Relaxed structures from a DFT study of these cases:
- an O vacancy near the interface of amorphous Al2O3 on amorphous InGaZn4O7
- an O vacancy with added H near the interface of amorphous Al2O3 on amorphous InGaZn4O7

They can include metastable forms and reference structures, such as a clean host or a free molecule. Learned potentials proposed many of the starting structures, and made any amorphous part.

A periodic cell (Al52Ga11HIn11O154Zn44, charge +3), relaxed in r2SCAN:
273
Lattice="11 0 0 0 11 0 0 0 25.5228" pbc="T T T"
O 2.209 0.309 0.029
Al 3.644 1.346 0.042
Zn 3.606 4.368 0.055
Zn 0.566 1.305 0.164
O 5.546 3.878 0.16
O 8.584 7.753 0.196
Zn 2.355 6.884 0.26
Al 10.703 4.574 0.35
Zn 10.55 7.893 0.421
Zn 5.112 8.646 0.379
Ga 6.671 0.497 0.514
In 7.578 5.825 0.647
O 7.025 9.729 0.6
O 3.228 8.8 0.781
Zn 8.639 2.321 1.389
O 3.002 5.58 1.447
O 6.026 7.199 1.437
O 3.963 1.878 1.709
O 10.429 1.549 1.813
O 7.768 3.983 2.045
O 6.894 1.356 2.132
O 10.845 4.468 2.149
O 0.837 7.606 2.102
In 7.736 8.45 2.136
In 5.731 3.175 2.235
Zn 4.47 6.519 2.354
Zn 1.341 5.722 2.532
O 8.696 6.608 2.602
Zn 2.348 8.847 2.568
Zn 10.648 10.887 2.747
Ga 3.041 0.928 3.004
O 9.512 9.355 3.018
O 1.651 10.653 2.993
Zn 0.32 2.767 3.144
O 4.895 4.852 3.268
Zn 10.441 7.639 3.482
In 8.933 4.799 3.617
O 3.783 7.887 3.614
O 6.932 9.574 3.688
Zn 6.306 0.597 3.835
O 2.132 2.366 3.833
O 4.372 10.965 3.833
O 5.45 2.468 4.391
O 1.931 5.44 4.422
Zn 5.202 8.998 4.406
In 3.433 3.833 4.544
Ga 8.634 9.994 4.649
O 10.177 3.354 4.701
O 10.29 0.165 4.807
Zn 5.751 5.757 4.758
O 0.941 8.381 4.835
Zn 2.605 7.261 5.048
Zn 1.103 10.323 4.957
O 9.921 6.345 5.057
O 7.551 5 5.256
O 7.633 0.407 5.401
O 6.351 7.375 5.548
Zn 4.265 0.567 5.689
In 0.347 4.833 5.707
Zn 9.348 1.559 5.884
Ga 8.125 6.842 5.899
O 8.886 8.675 5.938
O 4.618 4.667 5.999
In 6.415 3.255 6.132
O 2.386 0.178 6.173
O 4.961 9.744 6.228
In 10.783 7.986 6.539
O 1.717 3.484 6.611
Zn 1.288 1.606 6.666
O 3.237 7.669 6.833
Zn 6.57 10.746 6.917
O 5.348 1.437 7.11
O 8.145 2.483 7.123
Zn 5.278 8.054 7.128
O 0.491 6.152 7.409
Zn 2.867 9.585 7.359
O 10.642 1.417 7.601
O 8.622 6.806 7.749
O 0.876 9.224 7.757
Zn 4.606 5.113 7.853
O 6.168 4.043 8.176
Zn 2.188 6.854 8.195
Ga 1.834 3.691 8.446
Zn 9.601 2.844 8.496
O 5.52 6.731 8.515
O 6.683 9.625 8.499
Zn 4.11 1.177 8.582
Zn 0.018 10.752 8.552
Zn 6.841 2.312 8.707
Zn 7.23 5.605 8.78
O 2.982 5.053 8.86
Zn 10.168 5.725 8.882
In 8.345 8.499 9.024
O 3.847 10.245 9.004
O 2.514 2.106 9.057
O 8.723 4.483 9.33
O 0.297 3.978 9.39
O 9.429 10.148 9.654
O 5.515 1.552 9.998
O 8.398 2.062 10.029
O 2.471 7.383 10.047
Zn 5.644 10.387 10.072
O 10.357 7.133 10.242
Zn 5.609 7.594 10.17
O 1.087 10.789 10.208
O 7.477 7.148 10.408
Zn 3.05 5.426 10.734
In 2.785 9.498 10.683
Ga 8.488 0.391 10.767
In 1.883 1.524 10.954
Ga 8.356 3.698 11.024
Ga 0.943 7.242 11.11
Zn 0.289 4.366 11.324
O 4.705 8.706 11.332
Ga 5.369 2.647 11.439
O 6.546 4.096 11.422
Zn 10.667 9.933 11.377
O 7.056 10.483 11.398
O 3.702 3.646 11.538
Zn 8.898 7.01 11.729
O 3.377 0.298 11.782
O 9.51 4.933 11.859
O 1.163 8.798 12.024
O 9.753 0.499 12.086
O 1.6 5.731 12.064
O 0.698 2.677 12.156
H 3.366 3.822 12.454
O 9.393 8.73 12.619
O 8.362 2.654 12.909
Zn 7.761 9.703 13.023
O 5.527 1.679 13.093
Ga 10.118 2.013 13.138
Zn 6.987 4.969 13.077
Zn 4.815 8.139 13.142
Al 4.053 0.521 13.366
O 8.116 6.334 13.663
Zn 10.988 8.642 13.708
Zn 9.815 5.354 13.789
O 3.1 7.502 13.838
Al 2.042 6.043 14.011
O 2.817 4.384 14.128
O 6.466 8.456 14.119
Ga 7.109 2.175 14.188
Zn 1.534 2.679 14.176
O 0.251 6.734 14.178
O 3.142 1.627 14.278
Zn 4.383 3.123 14.346
O 4.271 9.97 14.302
O 0.169 1.21 14.358
O 10.552 3.724 14.387
O 6.24 3.938 14.48
O 7.203 10.867 14.586
O 1.279 9.629 14.801
Al 7.632 7.393 15.043
Al 2.87 8.884 14.951
Al 5.835 9.878 15.311
Al 0.39 10.998 15.536
O 7.893 1.92 15.851
O 1.788 5.942 15.878
O 9.162 7.809 15.853
O 9.736 10.393 15.938
O 4.346 5.67 16.017
Al 0.185 6.748 16.025
Al 8.19 0.209 16.051
Al 10.794 3.789 16.125
O 1.529 3.239 16.241
Al 2.95 4.456 16.176
Al 5.935 4.796 16.15
O 6.772 6.431 16.193
O 4.596 3.235 16.282
O 5.361 0.175 16.59
O 10.15 5.429 16.578
O 3.235 8.398 16.58
O 6.53 8.958 16.68
O 0.927 0.54 17.032
O 7.444 4.213 17.047
Al 9.8 8.969 17.01
O 0.408 8.203 17.06
Al 4.879 1.779 17.237
O 9.896 2.911 17.284
Al 1.646 1.984 17.549
Al 3.606 6.474 17.474
Al 8.013 2.578 17.591
Al 8.662 5.356 17.613
O 7.786 0.035 17.775
Al 6.483 7.471 17.799
O 3.051 4.756 17.942
Al 1.985 8.656 17.852
O 3.303 1.518 17.981
Al 6.147 10.267 18.032
O 6.231 2.361 18.259
O 5.123 6.495 18.436
O 7.865 6.631 18.544
O 2.499 7.208 18.642
O 9.529 9.442 18.689
O 2.259 10.046 18.848
O 1.137 2.94 18.934
O 5.952 8.806 19.046
O 8.84 1.921 19.134
Al 10.26 3.08 19.149
O 9.241 4.592 19.153
O 5.144 0.165 19.343
Al 8.997 0.158 19.29
Al 3.371 0.337 19.298
Al 2.543 4.186 19.511
Al 5.802 3.117 19.78
O 3.991 3.121 20.11
O 6.521 4.711 20.092
O 1.168 5.296 20.079
Al 5.241 5.932 20.117
O 0.766 8.406 20.141
Al 10.039 8.511 20.091
Al 8.225 5.636 20.194
O 10.713 0.258 20.28
Al 2.055 6.961 20.348
Al 1.218 10.14 20.445
O 9.357 7.01 20.493
O 3.607 5.589 20.646
Al 5.053 8.652 20.583
O 7.785 10.795 20.572
O 2.478 0.423 20.818
Al 6.149 0.363 20.923
O 10.586 3.031 20.974
O 3.325 8.347 20.987
O 5.939 2.087 21.196
O 5.888 7.18 21.199
Al 0.61 4.375 21.447
Al 10.778 1.428 21.7
O 9.565 9.197 21.671
O 5.308 9.993 21.668
Al 4.268 2.643 21.871
O 2.228 3.761 22.064
O 8.406 5.559 22.056
O 1.854 6.635 22.151
Al 9.052 7.305 22.22
Al 8.434 10.478 22.25
O 0.985 10.062 22.376
O 9.258 1.128 22.533
Al 3.318 5.349 22.528
Al 2.38 0.317 22.608
O 3.988 1.152 22.794
O 4.741 4.102 22.82
Al 2.987 8.086 22.757
O 6.856 0.325 22.988
O 1.094 1.608 22.973
O 10.825 4.814 22.988
O 7.655 7.955 23.02
Al 5.996 7.238 23.1
O 4.23 6.851 23.175
O 10.451 7.499 23.312
O 7.582 3.386 23.4
Al 8.99 4.574 23.354
Al 10.642 9.32 23.395
Al 5.088 10.565 23.403
Al 7.917 1.666 23.548
O 3.282 9.85 23.513
Al 0.827 6.358 23.664
Al 1.667 3.265 23.792
O 8.989 9.957 23.921
Al 6.071 4.223 23.995
O 2.319 5.106 24.115
O 5.782 8.881 24.107
O 6.549 5.891 24.22
O 1.939 7.879 24.224
Al 7.73 8.893 24.575
O 3.047 2.733 24.762
Al 2.141 9.565 25.031
O 5.073 0.408 25.103
O 0.421 3.154 25.125
O 9.095 4.732 25.137
O 0.318 9.559 25.112
O 8.029 1.477 25.276
O 0.381 6.137 25.445

A periodic cell (Al52Ga11HIn11O154Zn44, charge +3), relaxed in r2SCAN:
273
Lattice="11 0 0 0 11 0 0 0 25.5228" pbc="T T T"
O 2.19 0.299 0.005
Zn 0.552 1.308 0.138
Al 3.622 1.336 0.051
Zn 3.584 4.335 0.071
O 5.526 3.87 0.178
Zn 2.389 6.84 0.195
O 8.572 7.752 0.196
Al 10.684 4.574 0.347
Zn 10.541 7.886 0.448
Zn 5.101 8.643 0.393
Ga 6.651 0.49 0.521
O 7.004 9.721 0.606
In 7.569 5.829 0.669
O 3.208 8.777 0.754
Zn 8.626 2.317 1.388
O 2.998 5.577 1.442
O 6.014 7.201 1.445
O 3.92 1.895 1.717
O 10.428 1.552 1.802
O 6.874 1.358 2.132
O 7.762 3.97 2.061
O 10.839 4.461 2.147
O 0.813 7.611 2.129
In 7.735 8.451 2.142
In 5.719 3.18 2.255
Zn 4.465 6.51 2.36
Zn 1.33 5.731 2.51
Zn 2.343 8.844 2.532
O 8.664 6.595 2.588
Zn 10.661 10.885 2.722
Ga 3.044 0.933 3.03
O 9.521 9.36 3.013
O 1.661 10.652 2.974
Zn 0.321 2.765 3.137
O 4.883 4.857 3.293
Zn 10.443 7.652 3.525
In 8.934 4.797 3.623
O 3.791 7.914 3.584
O 6.952 9.596 3.689
Zn 6.318 0.609 3.845
O 4.389 10.969 3.83
O 2.118 2.345 3.909
O 5.445 2.481 4.401
O 1.94 5.447 4.404
Zn 5.216 9.008 4.392
In 3.437 3.841 4.592
Ga 8.654 10.019 4.638
O 10.212 3.354 4.718
O 10.322 0.189 4.786
Zn 5.771 5.749 4.776
O 0.939 8.393 4.87
Zn 1.129 10.326 4.936
O 9.91 6.337 5.02
Zn 2.605 7.278 4.995
O 7.561 4.977 5.268
O 7.665 0.438 5.396
O 6.398 7.381 5.512
Zn 4.294 0.564 5.695
In 0.36 4.861 5.696
Zn 9.385 1.568 5.886
Ga 8.169 6.859 5.882
O 8.931 8.699 5.919
O 4.627 4.688 6.04
O 2.412 0.194 6.136
In 6.427 3.252 6.147
O 5.024 9.749 6.222
Zn 1.283 1.669 6.421
O 1.799 3.526 6.611
In 10.819 8.106 6.612
O 3.268 7.702 6.764
Zn 6.61 10.764 6.924
O 5.357 1.456 7.091
O 8.207 2.501 7.133
Zn 5.314 8.047 7.093
O 0.504 6.213 7.347
Zn 2.879 9.601 7.349
O 10.756 1.469 7.561
O 8.653 6.841 7.728
O 0.901 9.377 7.805
Zn 4.641 5.102 7.916
Zn 2.282 6.676 7.998
O 6.214 4.058 8.183
Zn 9.699 2.865 8.489
Ga 1.881 3.62 8.462
O 5.536 6.766 8.504
O 6.807 9.674 8.512
Zn 4.157 1.26 8.603
Zn 7.002 2.368 8.709
Zn 0.178 10.936 8.697
Zn 7.256 5.654 8.758
Zn 10.159 5.745 8.804
O 2.996 5.061 8.946
O 3.894 10.285 8.949
In 8.481 8.546 9.055
O 0.277 4.007 9.242
O 2.67 2.219 9.304
O 8.729 4.506 9.319
O 2.378 7.668 9.71
O 9.551 10.22 9.711
O 5.719 1.556 9.935
Zn 5.672 10.478 10.005
O 8.546 2.08 10.09
O 10.342 7.232 10.082
H 3.201 7.398 10.178
Zn 5.739 7.649 10.187
O 7.553 7.182 10.383
O 1.166 0.052 10.451
In 2.781 9.662 10.647
Ga 8.47 0.374 10.764
Zn 3.107 4.858 10.883
Ga 0.947 7.25 10.921
Ga 8.417 3.753 11.02
Zn 0.262 4.343 11.201
In 2.231 1.679 11.345
O 4.383 8.215 11.295
Ga 5.515 2.618 11.396
O 6.618 4.128 11.416
O 7.064 10.366 11.354
Zn 10.732 10.039 11.47
O 3.873 0.173 11.585
O 3.877 3.398 11.731
O 1.602 5.711 11.677
Zn 8.942 7.019 11.72
O 9.552 5.028 11.846
O 1.202 8.753 11.921
O 0.521 2.675 12.089
O 9.534 0.371 12.283
O 9.47 8.662 12.658
O 8.35 2.748 12.951
Zn 7.912 9.8 13.049
O 5.6 1.7 13.132
Ga 10.052 1.984 13.117
Zn 7.087 4.945 13.099
Zn 4.841 8.109 13.125
Al 4.184 0.537 13.259
O 2.856 1.632 13.51
O 8.178 6.329 13.72
Zn 0.108 8.534 13.664
Zn 9.92 5.411 13.789
Zn 4.195 3.283 13.891
O 3.154 7.571 13.985
O 6.465 8.463 14.103
Ga 7.074 2.253 14.228
Zn 1.397 2.781 14.18
O 2.645 4.453 14.291
O 0.423 6.689 14.344
O 4.3 10.066 14.269
O 0.072 1.277 14.417
Al 2.208 6.154 14.423
O 10.529 3.782 14.464
O 6.185 3.981 14.488
O 7.213 10.845 14.6
O 1.261 9.702 14.699
Al 2.886 9.064 14.949
Al 7.672 7.446 15.042
Al 5.845 9.858 15.305
Al 0.334 10.998 15.512
O 7.848 1.928 15.862
O 4.193 2.768 15.856
O 9.196 7.768 15.918
O 9.695 10.391 15.948
Al 8.154 0.214 16.066
Al 6.077 4.901 16.075
O 4.378 5.388 16.109
O 6.704 6.534 16.148
Al 10.741 3.763 16.193
Al 3.033 4.132 16.214
O 1.963 6.108 16.214
Al 0.256 6.767 16.194
O 1.447 3.179 16.304
O 5.34 0.122 16.592
O 3.269 8.722 16.574
O 10.245 5.428 16.723
O 6.598 8.981 16.688
O 0.92 0.469 17.019
O 7.506 4.269 16.996
Al 9.803 8.99 17.034
Al 4.755 1.711 17.116
O 0.436 8.288 17.101
O 9.833 2.88 17.34
Al 3.484 6.215 17.52
Al 1.575 1.915 17.613
Al 7.948 2.586 17.587
Al 8.71 5.377 17.678
O 7.751 0.095 17.799
Al 6.415 7.476 17.787
Al 2.062 8.708 17.84
O 3.253 1.494 18.025
O 3.082 4.506 18.004
Al 6.127 10.27 18.034
O 6.076 2.469 18.102
O 5.055 6.463 18.408
O 7.796 6.616 18.541
O 2.497 7.199 18.616
O 9.49 9.46 18.704
O 2.258 10.046 18.923
O 1.058 2.863 19.002
O 5.884 8.797 19.024
O 8.716 1.954 19.19
Al 10.181 3.064 19.208
O 9.204 4.601 19.214
Al 8.953 0.179 19.308
O 5.154 0.186 19.361
Al 3.373 0.345 19.355
Al 2.493 4.082 19.608
Al 5.73 3.083 19.722
O 6.46 4.675 20.068
O 1.128 5.282 20.052
Al 5.195 5.908 20.091
Al 10.007 8.518 20.098
O 3.948 3.032 20.182
Al 8.144 5.642 20.214
O 0.733 8.398 20.169
O 10.682 0.281 20.286
Al 2.014 6.955 20.325
O 9.291 7.024 20.488
Al 1.193 10.141 20.467
O 3.573 5.539 20.637
Al 5.022 8.628 20.577
O 7.769 10.76 20.588
Al 6.145 0.338 20.942
O 2.453 0.43 20.858
O 10.515 3.046 21.028
O 3.301 8.315 20.98
O 5.978 2.078 21.16
O 5.862 7.149 21.179
Al 0.531 4.42 21.451
Al 10.758 1.434 21.723
O 9.553 9.197 21.686
O 5.289 9.963 21.668
Al 4.356 2.591 21.899
O 2.136 3.8 22.051
O 8.347 5.569 22.064
O 1.817 6.616 22.138
Al 9.019 7.312 22.221
Al 8.417 10.468 22.265
O 0.954 10.071 22.396
Al 3.278 5.326 22.515
Al 2.365 0.315 22.634
O 9.238 1.116 22.55
Al 2.959 8.066 22.743
O 4.006 1.122 22.808
O 4.715 4.076 22.837
O 6.827 0.32 22.985
O 1.081 1.609 22.99
O 10.761 4.856 22.995
O 7.62 7.964 23.013
Al 5.969 7.226 23.096
O 4.203 6.831 23.161
O 10.414 7.501 23.319
O 7.549 3.383 23.412
Al 8.943 4.588 23.363
Al 10.614 9.316 23.408
Al 5.066 10.538 23.41
O 3.261 9.831 23.506
Al 7.893 1.663 23.551
Al 0.786 6.362 23.66
Al 1.651 3.264 23.78
O 8.962 9.952 23.936
Al 6.044 4.225 24.017
O 2.302 5.101 24.119
O 5.754 8.867 24.115
O 6.525 5.891 24.232
O 1.907 7.87 24.204
Al 7.706 8.883 24.582
O 3.03 2.717 24.75
Al 2.117 9.55 25.02
O 5.049 0.39 25.121
O 0.403 3.161 25.111
O 9.069 4.728 25.148
O 0.297 9.547 25.124
O 8.007 1.469 25.278
O 0.37 6.137 25.452

A periodic cell (Al52Ga11HIn11O154Zn44, charge +3), relaxed in r2SCAN:
273
Lattice="11 0 0 0 11 0 0 0 25.5228" pbc="T T T"
O 2.209 0.311 0.037
Al 3.645 1.346 0.039
Zn 3.611 4.356 0.073
Zn 0.566 1.315 0.17
O 5.552 3.896 0.165
Zn 2.415 6.844 0.181
O 8.583 7.758 0.208
Al 10.701 4.589 0.345
Zn 10.558 7.903 0.436
Zn 5.109 8.658 0.373
Ga 6.673 0.505 0.51
In 7.57 5.835 0.648
O 7.022 9.734 0.604
O 3.22 8.79 0.77
Zn 8.635 2.335 1.391
O 6.016 7.209 1.441
O 2.997 5.59 1.45
O 3.963 1.887 1.704
O 10.423 1.557 1.816
O 6.894 1.362 2.13
O 7.76 3.998 2.051
O 10.834 4.483 2.143
O 0.788 7.628 2.137
In 7.723 8.459 2.147
In 5.729 3.184 2.241
Zn 4.46 6.535 2.362
Zn 1.321 5.753 2.51
Zn 2.317 8.853 2.542
O 8.679 6.62 2.634
Zn 10.62 10.9 2.759
Ga 3.025 0.942 2.992
O 9.488 9.366 3.045
O 1.635 10.664 2.993
Zn 0.305 2.792 3.143
O 4.884 4.869 3.281
Zn 10.409 7.648 3.523
In 8.902 4.81 3.641
O 3.749 7.902 3.611
O 6.912 9.578 3.706
Zn 6.301 0.615 3.836
O 2.124 2.387 3.812
O 4.359 10.981 3.826
O 5.463 2.484 4.374
O 1.9 5.46 4.419
Zn 5.161 9.026 4.377
In 3.405 3.856 4.532
O 10.159 3.373 4.701
Ga 8.614 9.996 4.675
O 10.264 0.167 4.823
Zn 5.747 5.739 4.78
O 0.914 8.406 4.882
Zn 2.572 7.279 5.044
Zn 1.084 10.36 4.955
O 9.878 6.361 5.11
O 7.534 4.982 5.304
O 7.622 0.423 5.412
O 6.35 7.359 5.561
Zn 4.231 0.552 5.682
In 0.32 4.851 5.711
Zn 9.358 1.555 5.922
O 4.582 4.654 6.016
Ga 8.113 6.843 5.96
O 8.858 8.681 5.986
In 6.397 3.227 6.14
O 2.365 0.179 6.182
O 4.93 9.724 6.219
O 1.691 3.515 6.629
In 10.764 8.055 6.593
Zn 1.335 1.6 6.825
O 3.22 7.641 6.843
Zn 6.542 10.739 6.894
O 5.327 1.432 7.066
Zn 5.258 8.016 7.081
O 8.155 2.501 7.157
O 0.437 6.176 7.427
Zn 2.839 9.576 7.363
O 10.626 1.403 7.638
O 0.869 9.258 7.832
Zn 4.517 5.027 7.877
O 8.505 6.807 7.859
O 6.091 3.974 8.199
Zn 2.132 6.816 8.18
Zn 9.614 2.845 8.547
Ga 1.798 3.717 8.459
O 5.489 6.674 8.513
O 6.646 9.654 8.482
Zn 4.13 1.213 8.571
Zn 6.894 2.282 8.716
Zn 0.017 10.779 8.656
Zn 7.134 5.531 8.792
Zn 10.092 5.73 8.894
O 2.469 2.086 8.972
O 2.948 5.055 9.024
O 3.801 10.282 8.978
In 8.174 8.476 9.166
O 0.237 3.984 9.366
O 8.642 4.488 9.398
O 9.419 10.089 9.711
Zn 4.661 7.482 9.922
O 2.58 7.58 9.905
O 5.616 1.431 9.962
Zn 5.61 10.344 10.042
O 8.44 2.022 10.084
O 10.481 7.048 10.284
O 1.048 10.955 10.352
In 2.756 9.655 10.704
Ga 8.449 0.327 10.77
O 7.416 7.361 10.777
In 2.071 1.667 11.04
Zn 3.057 4.82 10.966
Ga 1.127 7.209 11.02
Ga 8.326 3.663 11.095
Zn 0.244 4.384 11.311
O 4.685 8.691 11.308
Ga 5.383 2.507 11.43
O 6.495 4.035 11.425
Zn 10.709 9.937 11.421
O 3.663 3.164 11.536
O 7.065 10.334 11.45
O 3.482 0.296 11.804
Zn 9.06 6.984 11.777
O 9.497 4.923 11.886
O 1.696 5.707 12.019
O 1.273 8.753 11.988
O 0.611 2.673 12.114
Zn 6.444 8.469 12.116
O 9.577 0.386 12.249
O 9.579 8.708 12.668
O 8.37 2.665 12.922
Zn 6.92 5.034 13.026
H 3.433 7.68 13.011
O 5.588 1.627 13.126
Ga 10.118 2.011 13.154
Zn 8.302 10.041 13.239
Al 4.109 0.504 13.416
O 8.129 6.308 13.677
Zn 0.2 8.579 13.697
Zn 9.759 5.268 13.84
O 3.026 7.471 13.866
O 6.731 8.574 14.038
Al 1.97 5.969 14.08
Ga 7.1 2.217 14.218
Zn 1.544 2.652 14.191
Zn 4.322 3.192 14.17
O 2.735 4.372 14.217
O 0.239 6.656 14.168
O 0.211 1.147 14.299
O 3.15 1.612 14.276
O 4.35 9.975 14.329
O 10.539 3.665 14.428
O 6.217 3.972 14.435
O 7.291 10.981 14.603
O 1.392 9.631 14.809
Al 7.694 7.419 15.03
Al 3.017 8.935 14.975
Al 5.946 9.871 15.208
Al 0.435 10.976 15.521
O 7.916 1.992 15.878
O 1.781 5.995 15.931
O 9.24 7.769 15.874
O 9.747 10.397 15.91
O 4.332 5.671 16
Al 0.14 6.771 16.038
Al 8.235 0.288 16.094
Al 5.925 4.822 16.102
O 6.76 6.47 16.144
O 4.572 3.227 16.19
Al 10.794 3.775 16.163
Al 2.97 4.418 16.177
O 1.516 3.229 16.27
O 5.414 0.197 16.549
O 10.149 5.414 16.589
O 3.28 8.373 16.591
O 6.595 8.979 16.628
O 0.91 0.545 17.028
O 7.426 4.255 17.037
Al 9.816 8.992 17.014
O 0.428 8.242 17.052
Al 4.873 1.794 17.166
O 9.89 2.905 17.321
Al 3.58 6.473 17.446
Al 1.642 1.978 17.566
Al 7.991 2.627 17.619
Al 8.653 5.379 17.611
O 7.806 0.065 17.791
Al 6.468 7.484 17.755
Al 2.006 8.658 17.84
O 3.066 4.738 17.942
O 3.312 1.518 17.957
Al 6.156 10.287 17.984
O 6.201 2.392 18.23
O 5.108 6.51 18.408
O 7.848 6.653 18.526
O 2.485 7.202 18.635
O 9.536 9.466 18.688
O 2.272 10.053 18.834
O 1.134 2.931 18.955
O 5.935 8.823 18.993
O 8.806 1.952 19.172
Al 10.246 3.093 19.17
O 9.221 4.609 19.153
O 5.157 0.172 19.327
Al 8.996 0.185 19.303
Al 3.387 0.347 19.283
Al 2.536 4.185 19.509
Al 5.779 3.128 19.761
O 3.975 3.117 20.119
O 6.502 4.723 20.079
O 1.161 5.3 20.074
Al 5.228 5.95 20.087
O 0.764 8.418 20.142
Al 10.037 8.53 20.089
Al 8.201 5.657 20.186
O 10.717 0.28 20.277
Al 2.05 6.965 20.338
Al 1.225 10.151 20.433
O 9.337 7.034 20.482
Al 5.054 8.67 20.55
O 3.603 5.595 20.639
O 7.788 10.796 20.578
O 2.49 0.426 20.806
Al 6.151 0.37 20.899
O 10.576 3.049 20.992
O 3.326 8.356 20.97
O 5.943 2.094 21.178
O 5.886 7.197 21.174
Al 0.605 4.394 21.452
Al 10.778 1.44 21.705
O 9.569 9.213 21.674
O 5.314 10 21.653
Al 4.286 2.644 21.869
O 8.399 5.574 22.048
O 2.215 3.785 22.076
O 1.85 6.641 22.144
Al 9.047 7.32 22.212
Al 8.429 10.486 22.257
O 0.988 10.073 22.37
O 9.26 1.134 22.539
Al 3.317 5.356 22.52
Al 2.385 0.324 22.597
Al 2.986 8.1 22.737
O 3.994 1.158 22.792
O 4.74 4.106 22.82
O 6.855 0.336 22.993
O 1.102 1.617 22.969
O 10.817 4.838 22.991
O 7.652 7.969 23.015
Al 5.993 7.253 23.084
O 4.229 6.865 23.161
Al 8.983 4.593 23.35
O 10.443 7.511 23.308
O 7.579 3.399 23.399
Al 10.641 9.331 23.391
Al 5.094 10.573 23.393
Al 7.916 1.678 23.547
O 3.285 9.86 23.505
Al 0.816 6.375 23.655
Al 1.671 3.271 23.792
O 8.986 9.962 23.927
Al 6.069 4.238 23.993
O 2.333 5.127 24.125
O 5.782 8.89 24.104
O 6.544 5.907 24.215
O 1.935 7.894 24.204
Al 7.73 8.896 24.579
O 3.049 2.736 24.762
Al 2.139 9.569 25.024
O 5.073 0.41 25.102
O 0.422 3.165 25.123
O 9.092 4.748 25.135
O 0.317 9.565 25.11
O 8.028 1.491 25.276
O 0.39 6.152 25.446
